Relaxed structures from a DFT study of Ni(dmap)2 adsorbed on Al/Ni-terminated NiAl(110) precovered with 12.2 Al per nm²

They can include metastable forms and reference structures, such as a clean host or a free molecule. Learned potentials proposed many of the starting structures, and made any amorphous part.

A slab (Al76C10H24N2Ni57O2), relaxed in rev-vdW-DF2 with the first 56 atoms held:
171
Lattice="14.112 0 0 -4.704 11.6418 0 0 0 30" pbc="T T F"
Ni 0 0 6
Ni 7.056 0 6
Al 4.704 0.832 6
Al 11.76 0.832 6
Ni 2.352 1.663 6
Ni 9.408 1.663 6
Al 0 2.495 6
Al 7.056 2.495 6
Ni 4.704 3.326 6
Ni 11.76 3.326 6
Al 2.352 4.158 6
Al 9.408 4.158 6
Ni 0 4.989 6
Ni 7.056 4.989 6
Al -2.352 5.821 6
Al 4.704 5.821 6
Ni 2.352 6.652 6
Ni 9.408 6.652 6
Al 0 7.484 6
Al 7.056 7.484 6
Ni -2.352 8.316 6
Ni 4.704 8.316 6
Al 2.352 9.147 6
Al 9.408 9.147 6
Ni 0 9.979 6
Ni 7.056 9.979 6
Al -2.352 10.81 6
Al 4.704 10.81 6
Ni 3.528 0 8.037
Ni 10.584 0 8.037
Al 1.176 0.832 8.037
Al 8.232 0.832 8.037
Ni 5.88 1.663 8.037
Ni 12.936 1.663 8.037
Al 3.528 2.495 8.037
Al 10.584 2.495 8.037
Ni 1.176 3.326 8.037
Ni 8.232 3.326 8.037
Al -1.176 4.158 8.037
Al 5.88 4.158 8.037
Ni 3.528 4.989 8.037
Ni 10.584 4.989 8.037
Al 1.176 5.821 8.037
Al 8.232 5.821 8.037
Ni -1.176 6.652 8.037
Ni 5.88 6.652 8.037
Al 3.528 7.484 8.037
Al 10.584 7.484 8.037
Ni 1.176 8.316 8.037
Ni 8.232 8.316 8.037
Al -1.176 9.147 8.037
Al 5.88 9.147 8.037
Ni -3.528 9.979 8.037
Ni 3.528 9.979 8.037
Al 1.176 10.81 8.037
Al 8.232 10.81 8.037
Ni 0.009 0.003 10.033
Ni 9.399 1.683 10.016
Ni 11.768 3.331 10.015
Ni -0.005 5 10.01
Ni 2.335 6.614 9.984
Ni -2.354 8.311 10.04
Ni 4.698 8.342 10.024
Al 9.391 9.127 10.037
Al -2.339 10.823 10.034
Ni 2.363 11.623 10.037
Al 11.772 0.834 10.099
Al 4.744 0.869 10.115
Ni 2.395 1.679 10.066
Al 0.021 2.493 10.11
Ni 4.702 3.36 10.077
Al 2.354 4.14 10.113
Al 9.391 4.159 10.116
Ni 7.045 4.963 10.099
Al 4.713 5.824 10.085
Al 11.749 5.826 10.107
Ni 9.384 6.624 10.064
Al -0.002 7.498 10.116
Al 7.038 7.463 10.086
Al 2.309 9.129 10.066
Ni 0.008 10.012 10.054
Ni 7.046 9.969 10.062
Al 4.731 10.828 10.063
Al 7.034 2.491 10.15
Al 3.463 7.494 11.938
Al 1.195 0.836 12.048
Al 8.275 0.818 12.026
Al 10.599 2.491 11.994
Al -1.163 4.16 12.002
Al 1.172 5.826 12.006
Al -1.187 9.153 12.04
Ni -3.534 9.968 11.994
Ni 3.518 9.967 11.99
Al 8.249 10.814 12.045
Ni 3.574 5.002 12.147
Al 10.57 7.465 12.058
Ni 8.224 8.324 12.081
Al 5.832 9.12 12.119
Al 1.216 10.857 12.131
Ni -1.18 11.634 12.052
Al 3.604 2.514 12.173
Ni 8.182 3.294 12.249
Al 5.878 4.16 12.235
Ni 10.542 5.002 12.242
Al 8.2 5.785 12.169
Ni 5.884 6.639 12.195
Ni 5.94 11.588 12.213
Ni 12.974 1.648 12.254
Ni 1.239 3.291 12.293
Ni -1.19 6.68 12.253
Ni 1.12 8.39 12.349
Ni 5.961 1.693 12.5
Al 9.459 9.179 14.085
Al -2.394 10.77 14.075
Al 4.349 11.011 14.103
Al 9.644 3.679 14.22
Al 2.207 4.676 14.22
Al 4.349 6.453 14.152
Al 7.026 7.481 14.233
Al 2.842 8.802 14.181
Al 4.634 0.748 14.3
Al 11.308 1.381 14.285
Al -0.354 3.092 14.329
Al -2.024 5.241 14.3
Al 13.862 0.371 14.447
Al 7.506 1.781 14.444
Al 0.433 6.847 14.351
Al 2.119 1.903 14.527
Al -2.102 7.951 14.452
Al 0.143 9.62 14.47
Al 6.953 10.262 14.516
Al 9.584 6.413 14.572
H 5.268 3.719 15.334
H 6.848 4.284 15.994
C 5.761 4.26 16.155
H 5.392 5.305 16.179
H 9.365 0.975 16.323
O 7.458 1.819 16.34
H 3.523 3.163 16.749
H 3.188 10.874 16.747
H 0.988 10.457 16.974
C 8.575 1.224 17.06
N 5.451 3.608 17.434
H 9.558 3.085 17.498
Ni 5.988 1.763 17.605
C 3.352 11.544 17.607
C 3.975 3.58 17.663
H 3.594 4.61 17.804
H 2.003 1.663 17.927
C 9.172 2.212 18.047
C 1.142 10.574 18.055
N 6.741 0.087 18.294
H 7.208 4.41 18.295
H 4.077 11.058 18.284
C 6.135 4.366 18.514
H 5.735 5.396 18.546
H 1.592 9.65 18.461
H 0.178 10.777 18.537
H 10.015 1.747 18.583
O 4.558 1.535 18.701
H 8.436 2.565 18.784
C 3.702 2.651 18.833
C 2.247 2.194 18.861
H 1.562 3.049 18.973
H 5.973 3.88 19.483
H 2.087 1.506 19.703
C 6.927 0.233 19.762
H 3.914 3.187 19.788
H 7.624 1.05 19.976
H 5.954 0.453 20.214
H 2.635 10.935 20.172

A slab (Al76C10H24N2Ni57O2), relaxed in rev-vdW-DF2 with the first 56 atoms held:
171
Lattice="14.112 0 0 -4.704 11.6418 0 0 0 30" pbc="T T F"
Ni 0 0 6
Ni 7.056 0 6
Al 4.704 0.832 6
Al 11.76 0.832 6
Ni 2.352 1.663 6
Ni 9.408 1.663 6
Al 0 2.495 6
Al 7.056 2.495 6
Ni 4.704 3.326 6
Ni 11.76 3.326 6
Al 2.352 4.158 6
Al 9.408 4.158 6
Ni 0 4.989 6
Ni 7.056 4.989 6
Al -2.352 5.821 6
Al 4.704 5.821 6
Ni 2.352 6.652 6
Ni 9.408 6.652 6
Al 0 7.484 6
Al 7.056 7.484 6
Ni -2.352 8.316 6
Ni 4.704 8.316 6
Al 2.352 9.147 6
Al 9.408 9.147 6
Ni 0 9.979 6
Ni 7.056 9.979 6
Al -2.352 10.81 6
Al 4.704 10.81 6
Ni 3.528 0 8.037
Ni 10.584 0 8.037
Al 1.176 0.832 8.037
Al 8.232 0.832 8.037
Ni 5.88 1.663 8.037
Ni 12.936 1.663 8.037
Al 3.528 2.495 8.037
Al 10.584 2.495 8.037
Ni 1.176 3.326 8.037
Ni 8.232 3.326 8.037
Al -1.176 4.158 8.037
Al 5.88 4.158 8.037
Ni 3.528 4.989 8.037
Ni 10.584 4.989 8.037
Al 1.176 5.821 8.037
Al 8.232 5.821 8.037
Ni -1.176 6.652 8.037
Ni 5.88 6.652 8.037
Al 3.528 7.484 8.037
Al 10.584 7.484 8.037
Ni 1.176 8.316 8.037
Ni 8.232 8.316 8.037
Al -1.176 9.147 8.037
Al 5.88 9.147 8.037
Ni -3.528 9.979 8.037
Ni 3.528 9.979 8.037
Al 1.176 10.81 8.037
Al 8.232 10.81 8.037
Ni 14.103 0.007 10.048
Ni 9.415 1.676 9.999
Ni 11.756 3.334 10.03
Ni 0.012 4.995 10.013
Ni 2.348 6.623 10.004
Ni 4.698 8.342 10.032
Al 9.407 9.13 10.041
Ni 2.356 11.615 10.026
Al 11.759 0.825 10.12
Al 4.718 0.855 10.082
Ni 2.364 1.673 10.063
Al 0.007 2.489 10.114
Al 7.042 2.495 10.086
Ni 4.706 3.35 10.098
Al 2.354 4.142 10.111
Al 9.384 4.152 10.07
Ni 7.05 4.976 10.108
Al -2.338 5.838 10.079
Al 4.718 5.826 10.09
Ni 9.397 6.622 10.063
Al 0.005 7.497 10.12
Al 7.042 7.459 10.078
Ni -2.347 8.314 10.052
Al 2.321 9.129 10.087
Ni 0.006 10.001 10.051
Ni 7.06 9.954 10.063
Al -2.351 10.82 10.053
Al 4.738 10.824 10.083
Al 8.27 0.825 11.972
Al 10.573 2.482 12.028
Al -1.153 4.157 11.996
Al 1.177 5.832 12.021
Al 3.488 7.496 11.986
Ni 8.232 8.304 12.05
Al -1.173 9.169 12.047
Ni -3.54 9.941 12.047
Ni 3.527 9.984 12.038
Ni 3.526 0.015 12.074
Al 1.176 0.833 12.064
Ni 8.178 3.328 12.146
Ni 10.584 4.949 12.063
Ni 3.576 5.014 12.144
Al 10.558 7.431 12.08
Al 5.84 9.125 12.127
Al 1.215 10.848 12.121
Al 8.23 10.799 12.061
Ni 5.867 1.69 12.188
Al 3.555 2.532 12.161
Al 5.881 4.169 12.235
Al 8.25 5.794 12.209
Ni 5.92 6.639 12.196
Ni 12.946 1.63 12.268
Ni 1.22 3.304 12.296
Ni -1.205 6.7 12.259
Ni 5.913 11.586 12.334
Ni 1.135 8.389 12.353
Al 9.401 9.132 14.11
Al -2.396 10.792 14.097
Al 4.73 0.839 14.243
Al 7.378 1.96 14.173
Al 9.504 3.861 14.188
Al 2.232 4.683 14.247
Al 11.929 5.301 14.186
Al 4.427 6.387 14.193
Al 7.066 7.528 14.216
Al 2.877 8.809 14.224
Al 4.17 11.178 14.224
Al -0.375 3.13 14.324
Al 0.413 6.861 14.349
Al 11.26 1.488 14.38
Al -2.118 8.001 14.425
Al 13.829 0.371 14.454
Al 2.137 1.912 14.549
Al 0.172 9.672 14.5
Al 6.855 10.331 14.506
Al 9.515 6.468 15.22
H 7.137 4.674 16.014
H 12.25 4.321 16.939
H 7.898 2.688 16.951
C 6.771 5.007 16.995
H 6.803 6.103 17.037
H 5.727 4.666 17.126
O 9.498 6.521 17.091
H -1.927 6.575 17.097
H 10.603 8.282 17.084
H 9.494 0.977 17.58
C 10.362 7.454 17.782
C 7.604 2.951 17.981
C 12.329 4.338 18.035
N 7.624 4.443 18.06
Ni 9.525 4.865 18.084
C -2.454 6.697 18.056
H 6.578 2.576 18.16
H -0.751 4.613 18.319
H 12.071 3.349 18.429
H 8.201 0.297 18.614
C 9.058 0.99 18.592
N 11.368 5.326 18.586
H 8.757 8.611 18.628
H -1.782 7.239 18.744
O 9.751 3.274 18.931
C 8.634 2.409 18.957
C 9.631 8.044 18.978
H 9.815 0.63 19.303
C 7.1 4.914 19.368
H 7.111 6.011 19.379
H 6.059 4.565 19.497
H 10.288 8.73 19.535
H 9.277 7.258 19.661
H 8.195 2.389 19.983
C 11.472 5.301 20.068
H 7.721 4.534 20.186
H 11.171 4.307 20.417
H -1.598 5.514 20.365
H 10.814 6.059 20.506

A slab (Al76C10H24N2Ni57O2), relaxed in rev-vdW-DF2 with the first 56 atoms held:
171
Lattice="14.112 0 0 -4.704 11.6418 0 0 0 30" pbc="T T F"
Ni 0 0 6
Ni 7.056 0 6
Al 4.704 0.832 6
Al 11.76 0.832 6
Ni 2.352 1.663 6
Ni 9.408 1.663 6
Al 0 2.495 6
Al 7.056 2.495 6
Ni 4.704 3.326 6
Ni 11.76 3.326 6
Al 2.352 4.158 6
Al 9.408 4.158 6
Ni 0 4.989 6
Ni 7.056 4.989 6
Al -2.352 5.821 6
Al 4.704 5.821 6
Ni 2.352 6.652 6
Ni 9.408 6.652 6
Al 0 7.484 6
Al 7.056 7.484 6
Ni -2.352 8.316 6
Ni 4.704 8.316 6
Al 2.352 9.147 6
Al 9.408 9.147 6
Ni 0 9.979 6
Ni 7.056 9.979 6
Al -2.352 10.81 6
Al 4.704 10.81 6
Ni 3.528 0 8.037
Ni 10.584 0 8.037
Al 1.176 0.832 8.037
Al 8.232 0.832 8.037
Ni 5.88 1.663 8.037
Ni 12.936 1.663 8.037
Al 3.528 2.495 8.037
Al 10.584 2.495 8.037
Ni 1.176 3.326 8.037
Ni 8.232 3.326 8.037
Al -1.176 4.158 8.037
Al 5.88 4.158 8.037
Ni 3.528 4.989 8.037
Ni 10.584 4.989 8.037
Al 1.176 5.821 8.037
Al 8.232 5.821 8.037
Ni -1.176 6.652 8.037
Ni 5.88 6.652 8.037
Al 3.528 7.484 8.037
Al 10.584 7.484 8.037
Ni 1.176 8.316 8.037
Ni 8.232 8.316 8.037
Al -1.176 9.147 8.037
Al 5.88 9.147 8.037
Ni -3.528 9.979 8.037
Ni 3.528 9.979 8.037
Al 1.176 10.81 8.037
Al 8.232 10.81 8.037
Ni 14.106 0.005 10.035
Ni 9.4 1.687 10.003
Ni 11.766 3.327 10.02
Ni -0.003 4.999 10.014
Ni 2.343 6.622 9.997
Ni -2.351 8.313 10.035
Ni 4.696 8.35 10.033
Al 9.386 9.129 10.031
Ni 0.007 10.005 10.049
Al -2.351 10.819 10.018
Ni 2.36 11.631 10.045
Al 11.759 0.83 10.112
Al 4.739 0.869 10.1
Ni 2.384 1.675 10.057
Al 0.016 2.494 10.112
Al 7.037 2.497 10.136
Ni 4.705 3.358 10.092
Al 2.351 4.14 10.111
Al 9.393 4.159 10.116
Ni 7.044 4.964 10.101
Al -2.356 5.827 10.103
Al 4.714 5.828 10.085
Ni 9.39 6.625 10.056
Al 0.003 7.496 10.117
Al 7.039 7.466 10.08
Al 2.32 9.135 10.084
Ni 7.04 9.971 10.057
Al 4.727 10.833 10.076
Al 1.181 0.841 12.048
Al 8.266 0.838 12.02
Al 10.591 2.482 11.995
Al -1.163 4.161 12.006
Al 1.179 5.824 12.016
Al 3.483 7.488 11.971
Al 10.584 7.481 12.042
Al -1.182 9.154 12.039
Ni -3.546 9.974 11.978
Ni 3.523 9.996 12.034
Al 8.227 10.816 12.048
Ni -1.206 11.626 12.005
Ni 3.567 5 12.136
Ni 8.235 8.318 12.075
Al 5.836 9.122 12.121
Al 1.208 10.847 12.124
Al 3.579 2.516 12.162
Al 5.868 4.167 12.247
Ni 10.559 5.019 12.221
Al 8.203 5.787 12.153
Ni 5.897 6.646 12.181
Ni 12.965 1.651 12.254
Ni 1.237 3.296 12.318
Ni 8.16 3.305 12.256
Ni -1.178 6.68 12.259
Ni 1.136 8.389 12.34
Ni 5.902 11.58 12.297
Ni 5.927 1.69 12.405
Al 9.445 9.209 14.077
Al -2.407 10.769 14.052
Al 4.589 0.712 14.179
Al 9.659 3.693 14.182
Al 2.24 4.682 14.244
Al 4.416 6.392 14.19
Al 7.029 7.497 14.233
Al 2.897 8.798 14.19
Al 4.254 11.147 14.209
Al 11.275 1.412 14.332
Al -0.369 3.092 14.338
Al -2.013 5.253 14.307
Al 13.832 0.376 14.45
Al 7.446 1.93 14.413
Al 0.458 6.858 14.358
Al -2.094 7.966 14.44
Al 2.104 1.905 14.538
Al 9.615 6.467 14.485
Al 0.159 9.615 14.478
Al 6.901 10.285 14.504
H 5.554 3.818 15.405
H 7.585 4.853 15.982
O 6.788 2.299 16.142
H 2.542 11.039 16.299
C 5.985 3.489 16.374
H 4.154 2.448 16.824
H 9.67 4.395 16.849
C 6.957 4.569 16.84
H 6.438 5.48 17.187
H 1.055 11.483 17.177
C 4.836 3.158 17.314
C 2.06 11.055 17.284
H 4.666 11.313 17.333
H 4.263 4.065 17.559
Ni 7.88 2.093 17.744
H 1.984 10.018 17.66
H 11.348 0.996 17.808
C 9.216 4.652 17.815
N 7.867 4.045 17.907
H 9.145 5.752 17.901
N 7.555 0.237 18.209
H 5.202 2.695 18.243
C 4.241 11.362 18.349
H 9.834 4.239 18.619
H 4.229 10.338 18.774
C 11.21 0.708 18.862
O 9.171 2.008 19.024
H 6.946 11.35 19.016
C 9.725 0.718 19.211
C 7.335 4.351 19.262
H 5.842 0.637 19.383
H 6.313 3.975 19.369
H 7.331 5.446 19.413
C 6.858 0.247 19.523
H 11.751 1.425 19.494
H 2.087 10.854 19.907
H 7.985 3.873 20.005
H 7.398 0.879 20.235
H 9.614 0.431 20.282

A slab (Al76C10H24N2Ni57O2), relaxed in rev-vdW-DF2 with the first 56 atoms held:
171
Lattice="14.112 0 0 -4.704 11.6418 0 0 0 30" pbc="T T F"
Ni 0 0 6
Ni 7.056 0 6
Al 4.704 0.832 6
Al 11.76 0.832 6
Ni 2.352 1.663 6
Ni 9.408 1.663 6
Al 0 2.495 6
Al 7.056 2.495 6
Ni 4.704 3.326 6
Ni 11.76 3.326 6
Al 2.352 4.158 6
Al 9.408 4.158 6
Ni 0 4.989 6
Ni 7.056 4.989 6
Al -2.352 5.821 6
Al 4.704 5.821 6
Ni 2.352 6.652 6
Ni 9.408 6.652 6
Al 0 7.484 6
Al 7.056 7.484 6
Ni -2.352 8.316 6
Ni 4.704 8.316 6
Al 2.352 9.147 6
Al 9.408 9.147 6
Ni 0 9.979 6
Ni 7.056 9.979 6
Al -2.352 10.81 6
Al 4.704 10.81 6
Ni 3.528 0 8.037
Ni 10.584 0 8.037
Al 1.176 0.832 8.037
Al 8.232 0.832 8.037
Ni 5.88 1.663 8.037
Ni 12.936 1.663 8.037
Al 3.528 2.495 8.037
Al 10.584 2.495 8.037
Ni 1.176 3.326 8.037
Ni 8.232 3.326 8.037
Al -1.176 4.158 8.037
Al 5.88 4.158 8.037
Ni 3.528 4.989 8.037
Ni 10.584 4.989 8.037
Al 1.176 5.821 8.037
Al 8.232 5.821 8.037
Ni -1.176 6.652 8.037
Ni 5.88 6.652 8.037
Al 3.528 7.484 8.037
Al 10.584 7.484 8.037
Ni 1.176 8.316 8.037
Ni 8.232 8.316 8.037
Al -1.176 9.147 8.037
Al 5.88 9.147 8.037
Ni -3.528 9.979 8.037
Ni 3.528 9.979 8.037
Al 1.176 10.81 8.037
Al 8.232 10.81 8.037
Ni 9.415 1.693 10.002
Ni 11.749 3.32 10.013
Ni 0.005 4.979 10.031
Ni 2.347 6.64 9.997
Ni -2.344 8.308 10.047
Ni 4.699 8.342 10.026
Al -2.351 10.827 10.04
Ni 2.357 11.615 10.032
Ni 14.107 0.001 10.052
Al 11.756 0.818 10.122
Al 4.719 0.858 10.079
Ni 2.362 1.694 10.061
Al -0.014 2.477 10.08
Al 7.043 2.489 10.091
Ni 4.712 3.341 10.106
Al 2.378 4.166 10.071
Al 9.407 4.173 10.113
Ni 7.055 4.964 10.099
Al 4.719 5.821 10.089
Al 11.753 5.825 10.115
Ni 9.394 6.641 10.061
Al 0.001 7.49 10.121
Al 7.04 7.459 10.084
Al 2.317 9.133 10.084
Al 9.406 9.136 10.051
Ni -0.005 10.005 10.062
Ni 7.05 9.955 10.05
Al 4.735 10.828 10.086
Al 8.276 0.817 11.981
Al 10.586 2.482 12.023
Al -1.199 4.157 11.999
Al 1.189 5.835 12.026
Al 3.488 7.492 11.974
Ni -3.517 10.01 12.039
Ni 3.53 9.974 12.038
Al 8.231 10.786 12.048
Ni 3.527 0.012 12.052
Al 1.203 0.884 12.081
Ni 8.187 3.3 12.145
Ni 1.179 3.366 12.06
Al 10.583 7.478 12.062
Ni 8.234 8.3 12.071
Al 5.841 9.109 12.122
Al -1.175 9.156 12.059
Al 1.215 10.831 12.127
Ni 5.843 1.676 12.202
Al 3.512 2.521 12.2
Al 5.882 4.145 12.237
Ni 3.588 4.99 12.156
Al 8.206 5.783 12.162
Ni 5.89 6.625 12.198
Ni 12.968 1.61 12.268
Ni 10.543 5.008 12.305
Ni -1.187 6.682 12.27
Ni 1.141 8.371 12.345
Ni 5.926 11.568 12.357
Al 9.452 9.159 14.093
Al -2.352 10.819 14.1
Al 4.681 0.791 14.211
Al 7.344 1.917 14.186
Al -0.152 3.001 14.178
Al 2.26 4.444 14.179
Al 4.366 6.374 14.189
Al 7.034 7.478 14.244
Al 2.88 8.79 14.225
Al 4.183 11.149 14.222
Al 9.53 3.629 14.251
Al -1.966 5.171 14.34
Al 13.883 0.306 14.439
Al 11.354 1.456 14.355
Al 0.5 6.826 14.378
Al -2.07 7.936 14.449
Al 9.629 6.397 14.549
Al 0.191 9.63 14.508
Al 6.887 10.286 14.501
Al 2.268 1.828 15.265
H 4.773 3.278 15.91
H 6.288 3.768 16.739
C 5.183 3.787 16.792
H 4.835 4.827 16.793
H 0.175 3.365 16.871
H 0.281 1.005 17.048
H 4.779 1.176 17.117
O 2.205 1.781 17.141
H -2.871 10.72 17.181
H 0.274 4.919 17.73
C 1.127 1.041 17.767
C 0.028 3.855 17.841
H 6.29 1.661 17.945
C 5.187 1.689 17.997
N 4.722 3.095 18.021
H -1.03 3.744 18.143
C -3.145 11.264 18.097
Ni 2.792 3.247 18.287
H 4.716 5.791 18.648
H -3.965 10.714 18.586
H -2.274 11.28 18.771
H 4.846 1.179 18.908
N 0.918 3.258 18.863
C 0.684 1.8 19.016
H 6.377 3.966 19.06
H -0.385 1.604 19.233
C 5.296 3.791 19.219
O 3.128 4.654 19.373
C 4.481 5.047 19.442
H 1.277 1.473 19.885
H 5.159 3.123 20.084
H 0.891 4.996 20.053
C 0.669 3.929 20.157
H -0.386 3.781 20.445
C 4.762 5.694 20.792
H 1.334 3.514 20.922
H 5.804 6.042 20.857
H 4.1 6.56 20.931
H 4.57 4.978 21.606

A slab (Al76Ni56), relaxed in rev-vdW-DF2 with the first 56 atoms held:
132
Lattice="14.112 0 0 -4.704 11.6418 0 0 0 30" pbc="T T F"
Ni 0 0 6
Ni 7.056 0 6
Al 4.704 0.832 6
Al 11.76 0.832 6
Ni 2.352 1.663 6
Ni 9.408 1.663 6
Al 0 2.495 6
Al 7.056 2.495 6
Ni 4.704 3.326 6
Ni 11.76 3.326 6
Al 2.352 4.158 6
Al 9.408 4.158 6
Ni 0 4.989 6
Ni 7.056 4.989 6
Al -2.352 5.821 6
Al 4.704 5.821 6
Ni 2.352 6.652 6
Ni 9.408 6.652 6
Al 0 7.484 6
Al 7.056 7.484 6
Ni -2.352 8.316 6
Ni 4.704 8.316 6
Al 2.352 9.147 6
Al 9.408 9.147 6
Ni 0 9.979 6
Ni 7.056 9.979 6
Al -2.352 10.81 6
Al 4.704 10.81 6
Ni 3.528 0 8.037
Ni 10.584 0 8.037
Al 1.176 0.832 8.037
Al 8.232 0.832 8.037
Ni 5.88 1.663 8.037
Ni 12.936 1.663 8.037
Al 3.528 2.495 8.037
Al 10.584 2.495 8.037
Ni 1.176 3.326 8.037
Ni 8.232 3.326 8.037
Al -1.176 4.158 8.037
Al 5.88 4.158 8.037
Ni 3.528 4.989 8.037
Ni 10.584 4.989 8.037
Al 1.176 5.821 8.037
Al 8.232 5.821 8.037
Ni -1.176 6.652 8.037
Ni 5.88 6.652 8.037
Al 3.528 7.484 8.037
Al 10.584 7.484 8.037
Ni 1.176 8.316 8.037
Ni 8.232 8.316 8.037
Al -1.176 9.147 8.037
Al 5.88 9.147 8.037
Ni -3.528 9.979 8.037
Ni 3.528 9.979 8.037
Al 1.176 10.81 8.037
Al 8.232 10.81 8.037
Ni 14.108 0.005 10.043
Ni 9.416 1.693 10.001
Ni 11.769 3.322 10.022
Ni -0.009 4.993 10.02
Ni 2.345 6.622 10.001
Ni -2.348 8.31 10.043
Ni 4.699 8.34 10.03
Al 9.397 9.134 10.039
Al -2.341 10.823 10.039
Ni 2.357 11.617 10.029
Al 11.758 0.824 10.12
Al 4.721 0.853 10.08
Ni 2.368 1.677 10.056
Al 0.01 2.491 10.115
Al 7.044 2.493 10.086
Ni 4.705 3.349 10.096
Al 2.35 4.143 10.107
Al 9.41 4.172 10.108
Ni 7.055 4.968 10.096
Al 4.717 5.823 10.086
Al 11.751 5.824 10.115
Ni 9.392 6.638 10.055
Al 0.002 7.491 10.12
Al 7.04 7.463 10.08
Al 2.323 9.128 10.082
Ni 0.007 9.993 10.051
Ni 7.049 9.964 10.051
Al 4.733 10.829 10.082
Al 8.273 0.826 11.983
Al 10.586 2.488 12.018
Al -1.174 4.156 12.016
Al 1.175 5.826 12.018
Al 3.488 7.487 11.983
Ni -3.527 9.979 11.999
Ni 3.528 9.977 12.033
Ni 3.532 0.003 12.064
Al 1.185 0.84 12.059
Ni 8.185 3.311 12.138
Ni 3.574 5.003 12.134
Al 10.575 7.475 12.057
Ni 8.228 8.313 12.063
Al 5.84 9.113 12.12
Al -1.173 9.153 12.051
Al 1.217 10.843 12.12
Al 8.23 10.803 12.051
Ni 5.863 1.681 12.191
Al 3.554 2.524 12.159
Al 5.88 4.157 12.232
Al 8.208 5.79 12.158
Ni 5.898 6.634 12.191
Ni 12.955 1.636 12.257
Ni 1.221 3.304 12.289
Ni 10.543 5.01 12.289
Ni -1.194 6.677 12.258
Ni 1.15 8.391 12.334
Ni 5.908 11.565 12.334
Al 9.439 9.184 14.081
Al -2.38 10.769 14.082
Al 4.729 0.822 14.242
Al 7.34 1.946 14.198
Al 9.527 3.642 14.239
Al 2.233 4.672 14.238
Al 4.423 6.36 14.196
Al 7.036 7.491 14.241
Al 2.886 8.793 14.222
Al 4.172 11.159 14.22
Al 11.303 1.426 14.345
Al -0.338 3.076 14.328
Al -2.009 5.232 14.33
Al 0.462 6.887 14.346
Al -2.09 7.962 14.45
Al 13.854 0.347 14.452
Al 0.183 9.674 14.496
Al 6.876 10.279 14.496
Al 2.158 1.892 14.554
Al 9.609 6.419 14.553
